Relaxed structures from a DFT study of an adlayer of CH3 on Al/Rh-terminated RhAl(110)

They can include metastable forms and reference structures, such as a clean host or a free molecule. Learned potentials proposed many of the starting structures, and made any amorphous part.

A slab (Al32CH3Rh32), relaxed in rev-vdW-DF2 with the first 32 atoms held:
68
Lattice="10.3569 0 0 -3.4523 9.7646 0 0 0 22.5" pbc="T T F"
Rh 0.863 1.221 6
Al 3.452 1.221 6
Rh 6.042 1.221 6
Al 8.631 1.221 6
Al 0 3.662 6
Rh 2.589 3.662 6
Al 5.178 3.662 6
Rh 7.768 3.662 6
Rh -0.863 6.103 6
Al 1.726 6.103 6
Rh 4.315 6.103 6
Al 6.905 6.103 6
Al -1.726 8.544 6
Rh 0.863 8.544 6
Al 3.452 8.544 6
Rh 6.042 8.544 6
Al 0 0 8.114
Rh 2.589 0 8.114
Al 5.178 0 8.114
Rh 7.768 0 8.114
Rh -0.863 2.441 8.114
Al 1.726 2.441 8.114
Rh 4.315 2.441 8.114
Al 6.905 2.441 8.114
Al -1.726 4.882 8.114
Rh 0.863 4.882 8.114
Al 3.452 4.882 8.114
Rh 6.042 4.882 8.114
Rh -2.589 7.324 8.114
Al 0 7.324 8.114
Rh 2.589 7.324 8.114
Al 5.179 7.324 8.114
Rh 0.859 1.232 10.197
Al 3.46 1.215 10.243
Rh 6.049 1.215 10.185
Al -0.003 3.664 10.245
Rh 2.577 3.662 10.197
Al 5.174 3.659 10.238
Rh 7.768 3.654 10.192
Rh -0.856 6.105 10.192
Rh 4.306 6.107 10.183
Al 6.896 6.109 10.243
Al -1.725 8.549 10.238
Rh 0.871 8.539 10.185
Al 3.452 8.544 10.248
Rh 6.035 8.552 10.183
Al 8.635 1.23 10.271
Al 1.719 6.096 10.271
Rh 4.315 2.45 12.24
Rh 6.015 4.886 12.245
Rh 7.756 7.347 12.245
Rh -0.872 9.763 12.24
Rh 7.768 0.001 12.263
Rh -0.872 2.53 12.307
Rh 0.777 4.862 12.306
Rh 2.588 7.323 12.263
Al -0.002 0.021 12.409
Al 5.165 0.01 12.427
Al 1.76 2.417 12.448
Al 6.898 2.444 12.437
Al 3.432 4.877 12.409
Al 8.554 4.936 12.391
Al -0.005 7.329 12.437
Al 5.18 7.323 12.427
C 0.592 3.242 14.128
H -0.363 2.828 14.517
H 0.665 4.28 14.518
H 1.398 2.672 14.635

A slab (Al32CH3Rh32), relaxed in rev-vdW-DF2 with the first 32 atoms held:
68
Lattice="10.3569 0 0 -3.4523 9.7646 0 0 0 22.5" pbc="T T F"
Rh 0.863 1.221 6
Al 3.452 1.221 6
Rh 6.042 1.221 6
Al 8.631 1.221 6
Al 0 3.662 6
Rh 2.589 3.662 6
Al 5.178 3.662 6
Rh 7.768 3.662 6
Rh -0.863 6.103 6
Al 1.726 6.103 6
Rh 4.315 6.103 6
Al 6.905 6.103 6
Al -1.726 8.544 6
Rh 0.863 8.544 6
Al 3.452 8.544 6
Rh 6.042 8.544 6
Al 0 0 8.114
Rh 2.589 0 8.114
Al 5.178 0 8.114
Rh 7.768 0 8.114
Rh -0.863 2.441 8.114
Al 1.726 2.441 8.114
Rh 4.315 2.441 8.114
Al 6.905 2.441 8.114
Al -1.726 4.882 8.114
Rh 0.863 4.882 8.114
Al 3.452 4.882 8.114
Rh 6.042 4.882 8.114
Rh -2.589 7.324 8.114
Al 0 7.324 8.114
Rh 2.589 7.324 8.114
Al 5.179 7.324 8.114
Rh 0.859 1.223 10.184
Al 3.451 1.218 10.245
Rh 6.04 1.22 10.189
Al 8.632 1.222 10.25
Al -0.001 3.66 10.25
Rh 2.589 3.664 10.188
Al 5.181 3.665 10.244
Rh 7.773 3.658 10.184
Rh -0.863 6.105 10.189
Rh 4.297 6.116 10.184
Al 6.903 6.1 10.244
Al -1.724 8.546 10.245
Rh 0.884 8.529 10.187
Rh 6.04 8.543 10.188
Al 1.723 6.1 10.27
Al 3.454 8.548 10.27
Rh 2.587 0.002 12.241
Rh 6.037 4.886 12.238
Rh 7.774 0.014 12.258
Rh -0.864 2.442 12.259
Rh 4.313 2.445 12.252
Rh 0.852 4.871 12.258
Rh 7.763 7.324 12.252
Al 0.004 0.004 12.436
Al 5.163 -0.001 12.418
Al 1.724 2.436 12.436
Al 6.904 2.452 12.438
Al 3.461 4.893 12.415
Al 8.62 4.879 12.438
Al -0.004 7.338 12.417
Rh 2.58 7.33 12.373
Al 5.172 7.311 12.415
C 2.737 7.221 14.551
H 3.571 6.594 14.893
H 2.883 8.234 14.945
H 1.805 6.804 14.95

A slab (Al32CH3Rh32), relaxed in rev-vdW-DF2 with the first 32 atoms held:
68
Lattice="10.3569 0 0 -3.4523 9.7646 0 0 0 22.5" pbc="T T F"
Rh 0.863 1.221 6
Al 3.452 1.221 6
Rh 6.042 1.221 6
Al 8.631 1.221 6
Al 0 3.662 6
Rh 2.589 3.662 6
Al 5.178 3.662 6
Rh 7.768 3.662 6
Rh -0.863 6.103 6
Al 1.726 6.103 6
Rh 4.315 6.103 6
Al 6.905 6.103 6
Al -1.726 8.544 6
Rh 0.863 8.544 6
Al 3.452 8.544 6
Rh 6.042 8.544 6
Al 0 0 8.114
Rh 2.589 0 8.114
Al 5.178 0 8.114
Rh 7.768 0 8.114
Rh -0.863 2.441 8.114
Al 1.726 2.441 8.114
Rh 4.315 2.441 8.114
Al 6.905 2.441 8.114
Al -1.726 4.882 8.114
Rh 0.863 4.882 8.114
Al 3.452 4.882 8.114
Rh 6.042 4.882 8.114
Rh -2.589 7.324 8.114
Al 0 7.324 8.114
Rh 2.589 7.324 8.114
Al 5.179 7.324 8.114
Rh 0.869 1.223 10.192
Rh 6.032 1.225 10.183
Al 8.622 1.227 10.243
Al 0.001 3.667 10.237
Rh 2.597 3.656 10.184
Al 5.178 3.662 10.248
Rh 7.761 3.669 10.183
Rh -0.867 6.114 10.198
Al 1.733 6.098 10.243
Rh 4.322 6.097 10.185
Al -1.729 8.547 10.244
Rh 0.851 8.544 10.197
Al 3.448 8.541 10.238
Rh 6.042 8.536 10.192
Al 3.445 1.213 10.271
Al 6.908 6.112 10.27
Rh 7.742 0.004 12.245
Rh 9.482 2.465 12.245
Rh 0.854 4.88 12.239
Rh 2.588 7.332 12.24
Rh 4.315 2.441 12.262
Rh 6.042 4.883 12.263
Rh -2.599 7.414 12.305
Rh -0.947 9.745 12.306
Al 10.281 0.055 12.391
Al 1.721 2.448 12.437
Al 6.906 2.44 12.427
Al -1.729 4.904 12.408
Al 3.438 4.892 12.428
Al 0.034 7.3 12.449
Al 5.171 7.326 12.437
Al 1.707 9.76 12.409
C -1.138 8.121 14.125
H -2.094 7.707 14.513
H -1.067 9.159 14.517
H -0.335 7.549 14.632

A slab (Al32CH3Rh32), relaxed in rev-vdW-DF2 with the first 32 atoms held:
68
Lattice="10.3569 0 0 -3.4523 9.7646 0 0 0 22.5" pbc="T T F"
Rh 0.863 1.221 6
Al 3.452 1.221 6
Rh 6.042 1.221 6
Al 8.631 1.221 6
Al 0 3.662 6
Rh 2.589 3.662 6
Al 5.178 3.662 6
Rh 7.768 3.662 6
Rh -0.863 6.103 6
Al 1.726 6.103 6
Rh 4.315 6.103 6
Al 6.905 6.103 6
Al -1.726 8.544 6
Rh 0.863 8.544 6
Al 3.452 8.544 6
Rh 6.042 8.544 6
Al 0 0 8.114
Rh 2.589 0 8.114
Al 5.178 0 8.114
Rh 7.768 0 8.114
Rh -0.863 2.441 8.114
Al 1.726 2.441 8.114
Rh 4.315 2.441 8.114
Al 6.905 2.441 8.114
Al -1.726 4.882 8.114
Rh 0.863 4.882 8.114
Al 3.452 4.882 8.114
Rh 6.042 4.882 8.114
Rh -2.589 7.324 8.114
Al 0 7.324 8.114
Rh 2.589 7.324 8.114
Al 5.179 7.324 8.114
Rh 0.863 1.213 10.192
Al 3.449 1.223 10.244
Rh 6.029 1.22 10.197
Al 8.626 1.218 10.238
Al -0.009 3.668 10.243
Rh 2.596 3.664 10.193
Rh 7.758 3.666 10.183
Rh -0.87 6.11 10.183
Al 1.727 6.108 10.238
Rh 4.323 6.098 10.185
Al 6.904 6.103 10.248
Al 3.459 8.539 10.243
Rh 6.049 8.538 10.185
Rh 0.859 8.555 10.197
Al 5.171 3.654 10.271
Al -1.722 8.553 10.271
Rh 7.766 0.009 12.24
Rh 9.468 2.445 12.245
Rh 0.851 4.906 12.245
Rh 2.581 7.322 12.24
Rh 2.579 0.088 12.306
Rh 4.229 2.421 12.306
Rh 6.041 4.882 12.263
Rh -2.589 7.324 12.262
Al 10.349 0.003 12.437
Al 6.884 2.437 12.408
Al 1.649 2.496 12.39
Al -1.725 4.881 12.427
Al 3.447 4.888 12.437
Al -0.003 7.344 12.408
Al 5.164 7.333 12.428
Al 1.76 9.74 12.449
C 4.042 0.799 14.126
H 3.086 0.386 14.514
H 4.114 1.837 14.516
H 4.846 0.229 14.635

A slab (Al32CH3Rh32), relaxed in rev-vdW-DF2 with the first 32 atoms held:
68
Lattice="10.3569 0 0 -3.4523 9.7646 0 0 0 22.5" pbc="T T F"
Rh 0.863 1.221 6
Al 3.452 1.221 6
Rh 6.042 1.221 6
Al 8.631 1.221 6
Al 0 3.662 6
Rh 2.589 3.662 6
Al 5.178 3.662 6
Rh 7.768 3.662 6
Rh -0.863 6.103 6
Al 1.726 6.103 6
Rh 4.315 6.103 6
Al 6.905 6.103 6
Al -1.726 8.544 6
Rh 0.863 8.544 6
Al 3.452 8.544 6
Rh 6.042 8.544 6
Al 0 0 8.114
Rh 2.589 0 8.114
Al 5.178 0 8.114
Rh 7.768 0 8.114
Rh -0.863 2.441 8.114
Al 1.726 2.441 8.114
Rh 4.315 2.441 8.114
Al 6.905 2.441 8.114
Al -1.726 4.882 8.114
Rh 0.863 4.882 8.114
Al 3.452 4.882 8.114
Rh 6.042 4.882 8.114
Rh -2.589 7.324 8.114
Al 0 7.324 8.114
Rh 2.589 7.324 8.114
Al 5.179 7.324 8.114
Rh 0.858 1.224 10.184
Al 3.45 1.218 10.244
Rh 6.042 1.219 10.188
Al 8.632 1.222 10.25
Al -0.001 3.66 10.25
Rh 2.591 3.662 10.189
Al 5.18 3.664 10.245
Rh 7.772 3.659 10.184
Rh -0.861 6.104 10.188
Rh 4.294 6.118 10.186
Al 6.903 6.101 10.245
Al -1.724 8.547 10.244
Rh 0.882 8.531 10.184
Rh 6.042 8.542 10.189
Al 1.724 6.099 10.27
Al 3.455 8.547 10.27
Rh 6.044 4.881 12.241
Rh -0.859 9.762 12.238
Rh 7.779 0.011 12.258
Rh -0.862 2.44 12.259
Rh 4.317 2.437 12.252
Rh 0.856 4.868 12.258
Rh -2.585 7.323 12.252
Al 0.011 0.003 12.438
Al 1.727 2.43 12.438
Al 6.906 2.447 12.436
Al 3.468 4.883 12.417
Al 8.626 4.879 12.436
Al 0.006 7.336 12.415
Rh 2.598 7.316 12.374
Al 5.183 7.309 12.417
Al 1.717 9.755 12.415
C 2.457 7.412 14.553
H 2.339 6.394 14.945
H 3.38 7.852 14.948
H 1.608 8.017 14.9

A slab (Al32C3H9Rh32), relaxed in rev-vdW-DF2 with the first 32 atoms held:
76
Lattice="10.3569 0 0 -3.4523 9.7646 0 0 0 22.5" pbc="T T F"
Rh 0.863 1.221 6
Al 3.452 1.221 6
Rh 6.042 1.221 6
Al 8.631 1.221 6
Al 0 3.662 6
Rh 2.589 3.662 6
Al 5.178 3.662 6
Rh 7.768 3.662 6
Rh -0.863 6.103 6
Al 1.726 6.103 6
Rh 4.315 6.103 6
Al 6.905 6.103 6
Al -1.726 8.544 6
Rh 0.863 8.544 6
Al 3.452 8.544 6
Rh 6.042 8.544 6
Al 0 0 8.114
Rh 2.589 0 8.114
Al 5.178 0 8.114
Rh 7.768 0 8.114
Rh -0.863 2.441 8.114
Al 1.726 2.441 8.114
Rh 4.315 2.441 8.114
Al 6.905 2.441 8.114
Al -1.726 4.882 8.114
Rh 0.863 4.882 8.114
Al 3.452 4.882 8.114
Rh 6.042 4.882 8.114
Rh -2.589 7.324 8.114
Al 0 7.324 8.114
Rh 2.589 7.324 8.114
Al 5.179 7.324 8.114
Rh 0.866 1.213 10.197
Al 3.455 1.216 10.232
Rh 6.054 1.204 10.19
Rh 2.588 3.66 10.198
Rh 7.772 3.661 10.177
Rh -0.854 6.103 10.189
Al 1.729 6.103 10.232
Rh 4.316 6.106 10.194
Al 6.905 6.109 10.232
Rh 0.862 8.543 10.212
Rh 6.015 8.564 10.185
Al 8.635 1.225 10.256
Al 0.004 3.673 10.264
Al 5.179 3.651 10.262
Al 3.454 8.531 10.289
Al -1.734 8.55 10.26
Rh 7.758 7.302 12.235
Rh 2.593 0.072 12.299
Rh 4.271 2.401 12.279
Rh -0.866 2.458 12.258
Rh 0.939 4.915 12.296
Rh 6.071 4.882 12.254
Rh 2.587 7.233 12.29
Rh 7.795 0.028 12.37
Al 6.893 2.449 12.362
Al 1.678 2.487 12.395
Al 3.531 4.833 12.4
Al -1.707 4.888 12.41
Al -0.051 7.339 12.386
Al 5.181 7.331 12.428
Al -3.438 9.736 12.409
Al 1.779 9.735 12.371
C 4.088 0.642 14.108
C 1.085 6.611 14.116
H 3.112 0.255 14.478
C 7.656 0.274 14.535
H 4.184 1.672 14.508
H 0.995 5.579 14.514
H 2.05 7.01 14.499
H 4.861 0.04 14.625
H 0.286 7.189 14.622
H 8.633 0.561 14.944
H 6.927 1.026 14.87
H 3.916 9.063 14.953

A slab (Al32C3H9Rh32), relaxed in rev-vdW-DF2 with the first 32 atoms held:
76
Lattice="10.3569 0 0 -3.4523 9.7646 0 0 0 22.5" pbc="T T F"
Rh 0.863 1.221 6
Al 3.452 1.221 6
Rh 6.042 1.221 6
Al 8.631 1.221 6
Al 0 3.662 6
Rh 2.589 3.662 6
Al 5.178 3.662 6
Rh 7.768 3.662 6
Rh -0.863 6.103 6
Al 1.726 6.103 6
Rh 4.315 6.103 6
Al 6.905 6.103 6
Al -1.726 8.544 6
Rh 0.863 8.544 6
Al 3.452 8.544 6
Rh 6.042 8.544 6
Al 0 0 8.114
Rh 2.589 0 8.114
Al 5.178 0 8.114
Rh 7.768 0 8.114
Rh -0.863 2.441 8.114
Al 1.726 2.441 8.114
Rh 4.315 2.441 8.114
Al 6.905 2.441 8.114
Al -1.726 4.882 8.114
Rh 0.863 4.882 8.114
Al 3.452 4.882 8.114
Rh 6.042 4.882 8.114
Rh -2.589 7.324 8.114
Al 0 7.324 8.114
Rh 2.589 7.324 8.114
Al 5.179 7.324 8.114
Rh 0.869 1.216 10.191
Al 3.456 1.221 10.232
Rh 6.037 1.223 10.205
Al 8.629 1.215 10.224
Rh 2.606 3.657 10.189
Rh 7.759 3.657 10.197
Rh -0.867 6.111 10.183
Al 1.732 6.106 10.227
Rh 4.328 6.103 10.194
Al 6.905 6.102 10.232
Rh 6.034 8.534 10.204
Rh 0.86 8.554 10.191
Al 0.003 3.656 10.257
Al 5.174 3.666 10.289
Al -1.722 8.536 10.286
Al 3.456 8.548 10.261
Rh 0.882 4.902 12.246
Rh 2.578 7.303 12.239
Rh 7.849 0.037 12.287
Rh 2.59 0.066 12.288
Rh 4.233 2.402 12.303
Rh 9.5 2.366 12.276
Rh 6.135 4.906 12.29
Rh 7.782 7.222 12.301
Al 1.669 2.49 12.397
Al 6.864 2.466 12.38
Al -1.647 4.825 12.361
Al 3.474 4.875 12.399
Al -0.004 7.33 12.408
Al 5.139 7.349 12.448
Al -3.39 9.701 12.36
Al 1.771 9.727 12.392
C 4.222 0.835 14.142
C 7.885 1.584 14.121
C 6.275 6.544 14.145
H 3.281 0.377 14.509
H 7.842 0.55 14.523
H 4.251 1.868 14.547
H 8.829 2.03 14.494
H 6.195 5.495 14.504
H 7.231 6.941 14.543
H 5.041 0.283 14.644
H 7.066 2.143 14.617
H 5.471 7.103 14.664

A slab (Al32C3H9Rh32), relaxed in rev-vdW-DF2 with the first 32 atoms held:
76
Lattice="10.3569 0 0 -3.4523 9.7646 0 0 0 22.5" pbc="T T F"
Rh 0.863 1.221 6
Al 3.452 1.221 6
Rh 6.042 1.221 6
Al 8.631 1.221 6
Al 0 3.662 6
Rh 2.589 3.662 6
Al 5.178 3.662 6
Rh 7.768 3.662 6
Rh -0.863 6.103 6
Al 1.726 6.103 6
Rh 4.315 6.103 6
Al 6.905 6.103 6
Al -1.726 8.544 6
Rh 0.863 8.544 6
Al 3.452 8.544 6
Rh 6.042 8.544 6
Al 0 0 8.114
Rh 2.589 0 8.114
Al 5.178 0 8.114
Rh 7.768 0 8.114
Rh -0.863 2.441 8.114
Al 1.726 2.441 8.114
Rh 4.315 2.441 8.114
Al 6.905 2.441 8.114
Al -1.726 4.882 8.114
Rh 0.863 4.882 8.114
Al 3.452 4.882 8.114
Rh 6.042 4.882 8.114
Rh -2.589 7.324 8.114
Al 0 7.324 8.114
Rh 2.589 7.324 8.114
Al 5.179 7.324 8.114
Rh 0.862 1.219 10.198
Al 3.451 1.223 10.232
Rh 6.041 1.219 10.212
Al 8.626 1.222 10.232
Rh 2.592 3.663 10.194
Rh 7.748 3.668 10.19
Rh -0.865 6.107 10.177
Al 1.731 6.105 10.232
Rh 4.343 6.084 10.185
Rh 6.033 8.544 10.196
Rh 0.86 8.552 10.19
Al -0.01 3.659 10.261
Al 5.165 3.659 10.289
Al 6.907 6.108 10.256
Al 3.461 8.538 10.26
Al -1.717 8.551 10.263
Rh 2.573 7.307 12.236
Rh 7.834 0.028 12.298
Rh 2.595 0.082 12.296
Rh 4.231 2.409 12.29
Rh 9.471 2.386 12.28
Rh 0.853 4.91 12.254
Rh -2.572 7.327 12.257
Al 1.653 2.498 12.4
Al 6.859 2.482 12.37
Al -1.715 4.873 12.362
Al 3.458 4.887 12.428
Rh 6.059 4.919 12.37
Al -0.001 7.344 12.41
Al 5.147 7.328 12.409
Al -3.393 9.734 12.395
Al 1.758 9.722 12.387
C 4.145 0.786 14.116
C 7.88 1.631 14.107
H 3.201 0.356 14.514
H 7.839 0.582 14.478
H 4.197 1.829 14.499
H 8.819 2.064 14.507
C 6.349 4.866 14.534
H 4.956 0.226 14.623
H 7.056 2.16 14.624
H 7.314 4.453 14.865
H 6.271 5.88 14.946
H 5.542 4.249 14.952

A slab (Al32C3H9Rh32), relaxed in rev-vdW-DF2 with the first 32 atoms held:
76
Lattice="10.3569 0 0 -3.4523 9.7646 0 0 0 22.5" pbc="T T F"
Rh 0.863 1.221 6
Al 3.452 1.221 6
Rh 6.042 1.221 6
Al 8.631 1.221 6
Al 0 3.662 6
Rh 2.589 3.662 6
Al 5.178 3.662 6
Rh 7.768 3.662 6
Rh -0.863 6.103 6
Al 1.726 6.103 6
Rh 4.315 6.103 6
Al 6.905 6.103 6
Al -1.726 8.544 6
Rh 0.863 8.544 6
Al 3.452 8.544 6
Rh 6.042 8.544 6
Al 0 0 8.114
Rh 2.589 0 8.114
Al 5.178 0 8.114
Rh 7.768 0 8.114
Rh -0.863 2.441 8.114
Al 1.726 2.441 8.114
Rh 4.315 2.441 8.114
Al 6.905 2.441 8.114
Al -1.726 4.882 8.114
Rh 0.863 4.882 8.114
Al 3.452 4.882 8.114
Rh 6.042 4.882 8.114
Rh -2.589 7.324 8.114
Al 0 7.324 8.114
Rh 2.589 7.324 8.114
Al 5.179 7.324 8.114
Rh 0.861 1.223 10.196
Al 3.451 1.223 10.231
Rh 6.035 1.223 10.202
Al 8.627 1.223 10.225
Rh 2.603 3.657 10.19
Rh 7.763 3.667 10.202
Rh -0.875 6.105 10.19
Al 1.726 6.103 10.226
Rh 4.324 6.092 10.19
Al 6.902 6.103 10.231
Rh 6.039 8.545 10.196
Rh 0.857 8.554 10.19
Al -0.001 3.66 10.26
Al 5.169 3.668 10.289
Al -1.726 8.544 10.286
Al 3.453 8.546 10.26
Rh 0.862 4.917 12.242
Rh 2.556 7.313 12.241
Rh 7.82 0.045 12.285
Rh 2.59 0.072 12.288
Rh 4.23 2.399 12.301
Rh 9.469 2.377 12.285
Al 6.848 2.481 12.335
Rh 6.052 4.977 12.3
Rh 7.7 7.298 12.289
Al 1.654 2.501 12.392
Al -1.686 4.865 12.404
Al 3.46 4.877 12.433
Al -0.021 7.338 12.388
Al 5.098 7.372 12.392
Al -3.397 9.726 12.392
Al 1.756 9.733 12.404
C 7.925 1.72 14.096
C 4.202 0.843 14.151
C 7.51 5.522 14.151
H 3.262 0.392 14.527
H 7.855 0.682 14.487
H 4.238 1.879 14.549
H 8.881 2.132 14.486
H 6.546 5.144 14.548
H 7.621 6.559 14.527
H 7.12 2.29 14.598
H 5.023 0.291 14.651
H 8.305 4.933 14.65

A slab (Al32C5H15Rh32), relaxed in rev-vdW-DF2 with the first 32 atoms held:
84
Lattice="10.3569 0 0 -3.4523 9.7646 0 0 0 22.5" pbc="T T F"
Rh 0.863 1.221 6
Al 3.452 1.221 6
Rh 6.042 1.221 6
Al 8.631 1.221 6
Al 0 3.662 6
Rh 2.589 3.662 6
Al 5.178 3.662 6
Rh 7.768 3.662 6
Rh -0.863 6.103 6
Al 1.726 6.103 6
Rh 4.315 6.103 6
Al 6.905 6.103 6
Al -1.726 8.544 6
Rh 0.863 8.544 6
Al 3.452 8.544 6
Rh 6.042 8.544 6
Al 0 0 8.114
Rh 2.589 0 8.114
Al 5.178 0 8.114
Rh 7.768 0 8.114
Rh -0.863 2.441 8.114
Al 1.726 2.441 8.114
Rh 4.315 2.441 8.114
Al 6.905 2.441 8.114
Al -1.726 4.882 8.114
Rh 0.863 4.882 8.114
Al 3.452 4.882 8.114
Rh 6.042 4.882 8.114
Rh -2.589 7.324 8.114
Al 0 7.324 8.114
Rh 2.589 7.324 8.114
Al 5.179 7.324 8.114
Rh 0.835 1.231 10.187
Rh 6.029 1.227 10.192
Rh 2.61 3.653 10.189
Rh 7.767 3.663 10.184
Rh -0.866 6.108 10.19
Rh 4.335 6.092 10.194
Al -1.732 8.545 10.224
Rh 0.864 8.546 10.198
Al 3.454 8.542 10.229
Rh 6.044 8.539 10.211
Al 3.435 1.212 10.265
Al 8.616 1.219 10.273
Al 0 3.673 10.251
Al 5.173 3.654 10.291
Al 1.742 6.115 10.262
Al 6.918 6.105 10.277
Al 1.684 2.442 12.347
Al 6.908 2.449 12.344
Rh 0.882 4.896 12.252
Rh -2.517 7.352 12.284
Rh 2.601 7.423 12.302
Rh -0.909 9.704 12.254
Rh 4.238 9.754 12.261
Al 10.307 0.041 12.378
Al 5.116 0.073 12.413
Rh 4.21 2.405 12.359
Rh -0.869 2.483 12.361
Al 3.45 4.903 12.375
Rh 6.052 4.89 12.371
Al 8.623 4.892 12.378
Al 0.063 7.309 12.395
Al 5.193 7.288 12.377
C 4.111 8.062 14.121
C -2.485 8.992 14.129
C 4.637 1.602 14.381
C -0.671 2.443 14.536
C 6.112 4.932 14.546
H -2.535 7.941 14.489
H 4.202 9.119 14.456
H -1.548 9.418 14.537
H 5.136 0.636 14.613
H 4.922 7.505 14.632
H 3.169 7.676 14.559
H -3.308 9.523 14.646
H 5.271 2.375 14.838
H 3.672 1.563 14.901
H 8.954 1.724 14.928
H 0.328 2.154 14.893
H 6.771 4.138 14.928
H 6.498 5.889 14.925
H -0.891 3.434 14.955
H 5.104 4.767 14.952

A slab (Al32C5H15Rh32), relaxed in rev-vdW-DF2 with the first 32 atoms held:
84
Lattice="10.3569 0 0 -3.4523 9.7646 0 0 0 22.5" pbc="T T F"
Rh 0.863 1.221 6
Al 3.452 1.221 6
Rh 6.042 1.221 6
Al 8.631 1.221 6
Al 0 3.662 6
Rh 2.589 3.662 6
Al 5.178 3.662 6
Rh 7.768 3.662 6
Rh -0.863 6.103 6
Al 1.726 6.103 6
Rh 4.315 6.103 6
Al 6.905 6.103 6
Al -1.726 8.544 6
Rh 0.863 8.544 6
Al 3.452 8.544 6
Rh 6.042 8.544 6
Al 0 0 8.114
Rh 2.589 0 8.114
Al 5.178 0 8.114
Rh 7.768 0 8.114
Rh -0.863 2.441 8.114
Al 1.726 2.441 8.114
Rh 4.315 2.441 8.114
Al 6.905 2.441 8.114
Al -1.726 4.882 8.114
Rh 0.863 4.882 8.114
Al 3.452 4.882 8.114
Rh 6.042 4.882 8.114
Rh -2.589 7.324 8.114
Al 0 7.324 8.114
Rh 2.589 7.324 8.114
Al 5.179 7.324 8.114
Rh 0.858 1.22 10.2
Rh 6.037 1.231 10.197
Al -0.003 3.663 10.227
Rh 2.597 3.657 10.183
Rh 7.757 3.675 10.198
Rh -0.872 6.097 10.198
Rh 4.341 6.093 10.188
Al -1.729 8.538 10.216
Rh 0.875 8.531 10.182
Al 3.463 8.541 10.227
Rh 6.04 8.549 10.211
Al 3.453 1.206 10.257
Al 8.631 1.231 10.287
Al 5.181 3.652 10.284
Al 1.734 6.095 10.273
Al 6.916 6.112 10.279
Rh -0.847 9.666 12.246
Rh 4.303 2.352 12.349
Rh -0.753 2.476 12.292
Rh 0.893 4.797 12.271
Al 3.454 4.88 12.332
Rh -2.498 7.362 12.277
Rh 2.616 7.374 12.278
Rh 4.248 9.738 12.293
Al 10.337 0.037 12.388
Al 1.815 2.404 12.384
Al 6.929 2.431 12.362
Rh 6.053 4.887 12.369
Al 8.608 4.899 12.428
Al 0.075 7.258 12.359
Al 5.223 7.294 12.384
Al 1.692 9.759 12.368
C -0.671 4.086 14.147
C 4.242 8.13 14.138
C -2.474 8.943 14.134
C 3.404 2.464 14.373
H -0.723 3.042 14.524
H 0.283 4.512 14.518
C 6.028 4.977 14.543
H 3.307 7.689 14.536
H -2.521 7.898 14.511
H 4.269 9.183 14.496
H -1.533 9.377 14.521
H 2.318 2.547 14.597
H -3.294 9.488 14.643
H -1.477 4.636 14.671
H 5.071 7.615 14.661
H 3.865 3.348 14.834
H 3.742 1.558 14.893
H 5.034 5.263 14.921
H 6.756 5.706 14.927
H 6.271 3.988 14.955

A slab (Al32C5H15Rh32), relaxed in rev-vdW-DF2 with the first 32 atoms held:
84
Lattice="10.3569 0 0 -3.4523 9.7646 0 0 0 22.5" pbc="T T F"
Rh 0.863 1.221 6
Al 3.452 1.221 6
Rh 6.042 1.221 6
Al 8.631 1.221 6
Al 0 3.662 6
Rh 2.589 3.662 6
Al 5.178 3.662 6
Rh 7.768 3.662 6
Rh -0.863 6.103 6
Al 1.726 6.103 6
Rh 4.315 6.103 6
Al 6.905 6.103 6
Al -1.726 8.544 6
Rh 0.863 8.544 6
Al 3.452 8.544 6
Rh 6.042 8.544 6
Al 0 0 8.114
Rh 2.589 0 8.114
Al 5.178 0 8.114
Rh 7.768 0 8.114
Rh -0.863 2.441 8.114
Al 1.726 2.441 8.114
Rh 4.315 2.441 8.114
Al 6.905 2.441 8.114
Al -1.726 4.882 8.114
Rh 0.863 4.882 8.114
Al 3.452 4.882 8.114
Rh 6.042 4.882 8.114
Rh -2.589 7.324 8.114
Al 0 7.324 8.114
Rh 2.589 7.324 8.114
Al 5.179 7.324 8.114
Rh 0.847 1.229 10.192
Al 3.452 1.22 10.228
Rh 6.054 1.206 10.188
Rh 2.595 3.662 10.192
Rh 7.786 3.655 10.188
Rh -0.868 6.106 10.204
Al 1.724 6.104 10.22
Rh 4.317 6.098 10.192
Al 6.905 6.104 10.229
Rh 0.859 8.548 10.203
Rh 6.029 8.557 10.191
Al 8.633 1.219 10.29
Al 0.01 3.673 10.274
Al 5.184 3.658 10.283
Al 3.445 8.532 10.274
Al -1.739 8.553 10.28
Rh 2.587 0.088 12.287
Rh 4.264 2.404 12.286
Al 6.898 2.447 12.324
Rh 0.931 4.927 12.269
Rh 6.06 4.943 12.285
Rh 2.57 7.245 12.268
Rh 7.684 7.297 12.287
Al -0.05 7.36 12.341
Rh -0.853 2.48 12.382
Al 1.676 2.486 12.37
Al 3.518 4.837 12.398
Al -1.7 4.864 12.39
Al 5.12 7.356 12.37
Al 1.752 9.746 12.389
Rh 4.282 9.743 12.382
Al -3.446 9.761 12.388
C 4.085 0.653 14.137
C 7.656 5.699 14.138
C 0.993 6.623 14.113
H 3.107 0.266 14.496
H 4.178 1.683 14.535
C -0.852 2.651 14.55
H 6.717 5.268 14.54
H 0.922 5.586 14.501
H 7.692 6.752 14.493
H 1.946 7.036 14.502
H 0.188 7.191 14.62
C 4.128 9.684 14.551
H 4.857 0.054 14.657
H 8.48 5.176 14.659
H 7.131 0.846 14.936
H 8.482 2.767 14.933
H -0.242 3.492 14.907
H 3.538 8.829 14.908
H -0.436 1.725 14.969
H 5.14 9.599 14.968
